Relaxed structures from a DFT study of an ordered monolayer of the carboxylic acid C7H6O2 (R-COOH → RCOO* + ½ H2, R = phenyl) on bare TiN(100)

They can include metastable forms, forms that only their symmetry keeps from distorting, and reference structures, such as a clean host or a free molecule. Many lattices were held, and may come from another functional. Learned potentials proposed many of the starting structures, and made any amorphous part.

A slab (14 C, 10 H, 20 N, 4 O and 20 Ti atoms), relaxed in rev-vdW-DF2 with the first 20 atoms held:
68
Lattice="5.7992 3.3138 0 -3.3138 5.7992 0 0 0 30" pbc="T T F"
N 0 0 1
Ti -0.414 2.071 1
N 1.657 2.485 1
Ti 3.728 2.9 1
N -0.828 4.142 1
Ti 1.243 4.556 1
N 3.314 4.971 1
Ti -1.243 6.213 1
N 0.828 6.628 1
Ti 2.9 7.042 1
Ti 0 0 3.112
N -0.414 2.071 3.112
Ti 1.657 2.485 3.112
N 3.728 2.9 3.112
Ti -0.828 4.142 3.112
N 1.243 4.557 3.112
Ti 3.314 4.971 3.112
N -1.243 6.213 3.112
Ti 0.828 6.628 3.112
N 2.9 7.042 3.112
Ti -0.414 2.071 5.244
Ti 3.735 2.926 5.228
Ti 1.236 4.529 5.228
Ti -1.269 6.22 5.228
N 0.828 6.627 5.239
Ti 2.926 7.036 5.228
N 1.66 2.483 5.262
N -0.827 4.145 5.261
N 3.31 4.973 5.262
N 2.483 9.11 5.261
Ti 0.828 6.628 7.215
N 3.754 2.886 7.313
N 1.217 4.57 7.313
N -1.226 6.238 7.311
N 2.883 7.018 7.311
N -0.414 2.071 7.382
Ti 1.661 2.499 7.384
Ti -0.843 4.142 7.384
Ti 3.31 4.957 7.383
Ti -3.3 5.799 7.384
O 1.936 2.733 9.426
O -1.103 4.38 9.415
O 3.035 4.723 9.425
O -3.042 5.561 9.418
C 2.483 3.73 10.014
C -2.073 4.969 10.009
C 2.473 3.736 11.503
C -2.072 4.962 11.497
H -0.393 3.615 11.624
H 5.358 3.817 11.648
H 2.31 5.884 11.633
H 2.632 1.59 11.662
C 2.556 2.531 12.211
C -1.117 4.204 12.191
C 2.376 4.951 12.195
C -3.026 5.709 12.204
C 2.565 2.543 13.606
C -1.115 4.199 13.584
C 2.339 4.955 13.589
C -3.019 5.701 13.598
H -0.373 3.602 14.12
H 5.354 3.804 14.144
H 2.232 5.902 14.121
H 2.657 1.602 14.151
C 2.445 3.754 14.294
C -2.063 4.947 14.287
H 2.43 3.762 15.388
H -2.058 4.941 15.381

A slab (14 C, 10 H, 20 N, 4 O and 20 Ti atoms), relaxed in rev-vdW-DF2 with the first 20 atoms held:
68
Lattice="0 10.77 0 -4.1423 -0.8285 0 0 0 30" pbc="T T F"
Ti -2.071 -0.414 1
N 0 0 1
N -2.485 1.657 1
Ti -0.414 2.071 1
Ti -2.9 3.728 1
N -0.828 4.142 1
N -3.314 5.799 1
Ti -1.243 6.213 1
Ti -3.728 7.87 1
N -1.657 8.285 1
N -2.071 -0.414 3.112
Ti 0 0 3.112
Ti -2.485 1.657 3.112
N -0.414 2.071 3.112
N -2.9 3.728 3.112
Ti -0.828 4.142 3.112
Ti -3.314 5.799 3.112
N -1.243 6.214 3.112
N -3.728 7.87 3.112
Ti -1.657 8.285 3.112
Ti -2.076 -0.415 5.234
N -0.005 -0.001 5.238
Ti -0.424 2.088 5.222
Ti -2.891 3.733 5.236
Ti -1.234 6.211 5.235
Ti -3.73 7.852 5.221
N -2.491 1.659 5.255
N -0.822 4.148 5.264
N -3.307 5.797 5.262
N -1.66 8.282 5.257
Ti -0.014 -0.003 7.229
N -0.434 2.046 7.301
N -2.872 3.745 7.317
N -1.209 6.209 7.315
N -3.756 7.886 7.301
N -2.084 -0.417 7.363
Ti -2.495 1.652 7.368
Ti -0.806 4.141 7.383
Ti -3.294 5.809 7.38
Ti -1.667 8.286 7.371
O -2.816 1.763 9.402
O -0.513 3.922 9.417
O -3.106 6.118 9.408
O -1.922 8.056 9.409
C -3.767 2.381 10
C -2.563 7.115 9.999
C -3.845 2.246 11.481
C -2.699 7.194 11.48
H -2.22 0.835 11.585
H -3.658 5.272 11.615
H -1.77 9.134 11.625
H -1.346 4.456 11.656
C -2.964 1.391 12.159
C -0.655 3.809 12.201
C -3.289 6.132 12.178
C -2.24 8.319 12.18
C -3.033 1.284 13.546
C -0.714 3.705 13.589
C -3.404 6.184 13.565
C -2.37 8.372 13.566
H -2.33 0.638 14.076
H -1.464 4.276 14.14
H -3.871 5.353 14.099
H -1.997 9.24 14.113
C -3.973 2.028 14.263
C -2.945 7.306 14.26
H -3.038 7.35 15.349
H -4.019 1.946 15.352

A slab (14 C, 10 H, 20 N, 4 O and 20 Ti atoms), relaxed in rev-vdW-DF2 with the first 20 atoms held:
68
Lattice="5.7992 3.3138 0 -3.3138 5.7992 0 0 0 30" pbc="T T F"
N 0 0 1
Ti -0.414 2.071 1
N 1.657 2.485 1
Ti 3.728 2.9 1
N -0.828 4.142 1
Ti 1.243 4.556 1
N 3.314 4.971 1
Ti -1.243 6.213 1
N 0.828 6.628 1
Ti 2.9 7.042 1
Ti 0 0 3.112
N -0.414 2.071 3.112
Ti 1.657 2.485 3.112
N 3.728 2.9 3.112
Ti -0.828 4.142 3.112
N 1.243 4.557 3.112
Ti 3.314 4.971 3.112
N -1.243 6.213 3.112
Ti 0.828 6.628 3.112
N 2.9 7.042 3.112
Ti -0.416 2.071 5.229
Ti 3.728 2.922 5.239
Ti 1.241 4.534 5.238
Ti -1.264 6.214 5.227
N 0.827 6.627 5.245
Ti 2.918 7.042 5.226
N 1.661 2.481 5.263
N 5.793 3.313 5.259
N -0.825 4.145 5.259
N 3.309 4.975 5.262
Ti 0.827 6.627 7.231
N -0.416 2.071 7.272
N -1.219 6.192 7.302
N 2.873 7.064 7.302
Ti -0.003 0.007 7.38
Ti 1.666 2.483 7.382
N 3.729 2.897 7.378
Ti -0.83 4.136 7.381
N 1.239 4.561 7.378
Ti 3.304 4.975 7.382
O 0.199 0.292 9.418
O 1.553 2.114 9.4
O -1.038 3.855 9.422
O 3.407 5.347 9.401
C 0.919 1.176 9.999
C 4.027 6.295 10.001
C 1.021 1.139 11.483
H 2.766 2.401 11.513
H 2.143 5.093 11.485
C 3.887 6.356 11.481
H 5.084 3.202 11.722
H -0.185 4.302 11.746
C 2.048 1.848 12.123
C 2.844 5.657 12.105
C 0.073 0.438 12.241
C -0.986 3.759 12.252
C 2.129 1.847 13.514
C 2.726 5.68 13.494
C 0.14 0.468 13.63
C -1.089 3.75 13.64
H 2.933 2.395 14.012
H 1.909 5.141 13.978
H 5.193 3.249 14.223
H -0.361 4.295 14.243
C 1.169 1.167 14.268
C 3.665 6.374 14.262
H 1.221 1.182 15.361
H 3.584 6.377 15.352

A slab (7 C, 5 H, 12 N, 2 O and 12 Ti atoms), relaxed in rev-vdW-DF2 with the first 12 atoms held:
38
Lattice="-3.3138 5.7992 0 -4.1423 -0.8285 0 0 0 30" pbc="T T F"
Ti -2.071 -0.414 1
N 0 0 1
Ti -4.557 1.243 1
N -2.485 1.657 1
N -4.971 3.314 1
Ti -2.9 3.728 1
N -2.071 -0.414 3.112
Ti 0 0 3.112
N -4.557 1.243 3.112
Ti -2.485 1.657 3.112
Ti -4.971 3.314 3.112
N -2.9 3.728 3.112
Ti -2.072 -0.393 5.232
Ti -4.558 1.221 5.231
N -4.972 3.313 5.246
Ti -2.901 3.727 5.247
N -2.49 1.661 5.26
N -3.311 5.794 5.262
Ti -4.973 3.314 7.242
N -4.585 1.254 7.315
N -5.361 5.373 7.317
Ti -4.133 -0.827 7.383
Ti -2.498 1.654 7.379
N -2.902 3.728 7.383
O -3.905 -0.553 9.423
O -2.744 1.399 9.418
C -3.343 0.435 10.013
C -3.392 0.471 11.501
H -2.614 2.477 11.612
H -3.356 5.101 11.666
C -3.854 -0.643 12.217
C -2.982 1.624 12.186
C -3.895 -0.605 13.609
C -3.039 1.662 13.578
H -2.713 2.559 14.11
H -3.435 5.157 14.165
C -3.491 0.547 14.29
H -3.531 0.578 15.382

A slab (14 C, 10 H, 28 N, 4 O and 28 Ti atoms), relaxed in rev-vdW-DF2 with the first 28 atoms held:
84
Lattice="-5.7992 7.4561 0 -5.7992 -3.3138 0 0 0 30" pbc="T T F"
Ti -6.214 -1.243 1
N -4.142 -0.829 1
Ti -2.071 -0.414 1
N 0 0 1
N -6.628 0.828 1
Ti -4.557 1.243 1
N -2.485 1.657 1
N -9.113 2.485 1
Ti -7.042 2.9 1
N -4.971 3.314 1
Ti -2.9 3.728 1
Ti -9.527 4.556 1
N -7.456 4.971 1
Ti -5.385 5.385 1
N -6.214 -1.243 3.112
Ti -4.142 -0.829 3.112
N -2.071 -0.414 3.112
Ti 0 0 3.112
Ti -6.628 0.828 3.112
N -4.557 1.243 3.112
Ti -2.485 1.657 3.112
Ti -9.113 2.485 3.112
N -7.042 2.9 3.112
Ti -4.971 3.314 3.112
N -2.9 3.728 3.112
N -9.527 4.557 3.112
Ti -7.456 4.971 3.112
N -5.385 5.385 3.112
Ti -6.214 -1.242 5.238
Ti -2.068 -0.39 5.238
Ti -4.56 1.219 5.237
N -9.113 2.486 5.238
Ti -7.04 2.882 5.223
N -4.969 3.31 5.243
Ti -2.884 3.707 5.219
Ti -9.544 4.579 5.219
N -7.458 4.974 5.243
Ti -5.386 5.403 5.222
N -5.802 -3.309 5.261
N -4.141 -0.826 5.265
N -6.625 0.824 5.262
N -2.488 1.655 5.265
Ti -9.112 2.486 7.225
Ti -4.984 3.311 7.231
Ti -7.446 4.976 7.232
N -6.214 -1.242 7.285
N -2.933 3.749 7.301
N -9.495 4.537 7.303
Ti -4.136 -0.832 7.386
N -2.065 -0.419 7.377
Ti -6.635 0.824 7.385
N -4.564 1.249 7.376
Ti -2.491 1.66 7.386
N -7.048 2.907 7.382
Ti -11.589 4.145 7.383
N -5.379 5.378 7.383
O -5.554 -3.044 9.426
O -4.27 -1.17 9.413
O -6.9 0.577 9.43
O -2.381 2.016 9.415
C -4.883 -2.123 10.011
C -7.623 -0.309 10.008
C -4.805 -2.154 11.497
C -7.855 -0.176 11.473
H -3.617 1.655 11.485
H -3.252 -0.664 11.57
H -6.346 1.34 11.728
H -6.345 7.125 11.696
C -3.04 2.355 12.094
C -5.644 -3.002 12.233
C -3.896 -1.317 12.163
C -7.105 0.735 12.23
C -3.272 2.485 13.461
C -5.582 -3.003 13.624
C -3.829 -1.331 13.554
C -7.333 0.853 13.599
H -4.044 1.877 13.94
H -3.119 -0.68 14.07
C -8.316 0.073 14.216
H -6.747 1.561 14.19
H -6.242 7.112 14.198
C -4.675 -2.17 14.286
H -8.496 0.172 15.29
H -4.628 -2.175 15.378

A slab (14 C, 10 H, 28 N, 4 O and 28 Ti atoms), relaxed in rev-vdW-DF2 with the first 28 atoms held:
84
Lattice="-5.7992 7.4561 0 -5.7992 -3.3138 0 0 0 30" pbc="T T F"
Ti -6.214 -1.243 1
N -4.142 -0.829 1
Ti -2.071 -0.414 1
N 0 0 1
N -6.628 0.828 1
Ti -4.557 1.243 1
N -2.485 1.657 1
N -9.113 2.485 1
Ti -7.042 2.9 1
N -4.971 3.314 1
Ti -2.9 3.728 1
Ti -9.527 4.556 1
N -7.456 4.971 1
Ti -5.385 5.385 1
N -6.214 -1.243 3.112
Ti -4.142 -0.829 3.112
N -2.071 -0.414 3.112
Ti 0 0 3.112
Ti -6.628 0.828 3.112
N -4.557 1.243 3.112
Ti -2.485 1.657 3.112
Ti -9.113 2.485 3.112
N -7.042 2.9 3.112
Ti -4.971 3.314 3.112
N -2.9 3.728 3.112
N -9.527 4.557 3.112
Ti -7.456 4.971 3.112
N -5.385 5.385 3.112
Ti -6.235 -1.261 5.234
N -4.143 -0.828 5.242
Ti -2.05 -0.396 5.236
N -6.626 0.826 5.245
Ti -4.536 1.263 5.216
Ti -7.041 2.9 5.23
Ti -2.919 3.728 5.23
Ti -9.548 4.537 5.216
N -7.457 4.974 5.245
Ti -5.365 5.386 5.229
N -2.486 1.661 5.263
N -9.107 2.485 5.258
N -4.976 3.315 5.258
N -5.799 7.453 5.263
Ti -4.142 -0.828 7.224
Ti -6.633 0.834 7.232
Ti -7.45 4.967 7.232
N -8.685 0.436 7.322
N -4.574 1.216 7.307
N -9.509 4.584 7.304
N -5.398 5.365 7.323
N -6.209 -1.232 7.384
N -2.076 -0.424 7.386
Ti -2.488 1.659 7.388
Ti -9.12 2.494 7.377
N -7.041 2.9 7.368
Ti -4.965 3.306 7.377
Ti -5.798 7.455 7.388
O -2.825 1.825 9.43
O -9.349 2.746 9.422
O -4.72 3.077 9.42
O -11.243 3.999 9.427
C -3.807 2.405 10.014
C -10.236 3.461 10.008
H -5.803 -2.229 11.51
C -3.903 2.269 11.495
C -10.063 3.72 11.465
H -2.402 0.725 11.584
H -8.468 2.286 11.686
H -5.44 3.769 11.681
C -5.059 -2.769 12.099
C -3.092 1.34 12.165
C -9.086 3.028 12.196
C -4.81 3.056 12.218
C -4.879 -2.497 13.454
C -3.189 1.203 13.549
C -4.89 2.929 13.603
C -8.92 3.292 13.554
H -5.488 -1.731 13.939
H -2.566 0.468 14.065
H -8.167 2.743 14.124
H -5.583 3.559 14.165
C -9.713 4.257 14.183
C -4.082 2.002 14.269
H -9.573 4.468 15.247
H -4.152 1.9 15.355

A slab (14 C, 10 H, 28 N, 4 O and 28 Ti atoms), relaxed in rev-vdW-DF2 with the first 28 atoms held:
84
Lattice="-5.7992 7.4561 0 -5.7992 -3.3138 0 0 0 30" pbc="T T F"
Ti -6.214 -1.243 1
N -4.142 -0.829 1
Ti -2.071 -0.414 1
N 0 0 1
N -6.628 0.828 1
Ti -4.557 1.243 1
N -2.485 1.657 1
N -9.113 2.485 1
Ti -7.042 2.9 1
N -4.971 3.314 1
Ti -2.9 3.728 1
Ti -9.527 4.556 1
N -7.456 4.971 1
Ti -5.385 5.385 1
N -6.214 -1.243 3.112
Ti -4.142 -0.829 3.112
N -2.071 -0.414 3.112
Ti 0 0 3.112
Ti -6.628 0.828 3.112
N -4.557 1.243 3.112
Ti -2.485 1.657 3.112
Ti -9.113 2.485 3.112
N -7.042 2.9 3.112
Ti -4.971 3.314 3.112
N -2.9 3.728 3.112
N -9.527 4.557 3.112
Ti -7.456 4.971 3.112
N -5.385 5.385 3.112
Ti -6.235 -1.26 5.234
N -4.143 -0.828 5.244
Ti -2.05 -0.396 5.242
N -6.626 0.825 5.243
Ti -4.535 1.259 5.217
Ti -7.039 2.9 5.228
Ti -2.92 3.727 5.229
Ti -9.549 4.538 5.215
N -7.459 4.974 5.245
Ti -5.369 5.385 5.228
N -2.486 1.661 5.264
N -9.107 2.485 5.258
N -4.976 3.312 5.258
N -5.8 7.452 5.27
Ti -4.139 -0.827 7.228
Ti -6.627 0.832 7.23
Ti -7.451 4.969 7.236
N -8.689 0.438 7.318
N -4.572 1.214 7.315
N -9.509 4.582 7.287
N -5.401 5.364 7.317
N -6.208 -1.232 7.376
N -2.077 -0.424 7.401
Ti -0.009 -0.006 7.396
Ti -2.491 1.665 7.39
Ti -9.117 2.475 7.368
N -7.041 2.898 7.366
Ti -4.975 3.301 7.375
O -2.759 1.953 9.436
O -9.303 2.787 9.403
O -4.733 3.083 9.426
O -11.168 4.075 9.444
C -9.994 3.768 9.857
C -3.716 2.574 10.015
H -7.37 3.873 10.4
C -9.329 4.681 10.822
C -7.929 4.642 10.942
H -5.345 -1.75 11.353
C -4.261 -1.776 11.486
H -7.291 -0.713 11.516
C -3.637 2.721 11.495
C -7.27 5.596 11.716
H -5.773 2.865 11.753
H -6.179 5.58 11.782
C -2.388 2.718 12.129
C -3.598 -0.839 12.276
C -4.805 2.866 12.256
C -2.204 -0.877 12.386
H -4.162 -0.057 12.79
H -1.687 -0.123 12.983
C -2.305 2.872 13.511
C -4.722 2.992 13.642
H -7.127 -0.425 14.001
H -5.636 3.09 14.233
C -3.473 3 14.271
H -3.409 3.112 15.356
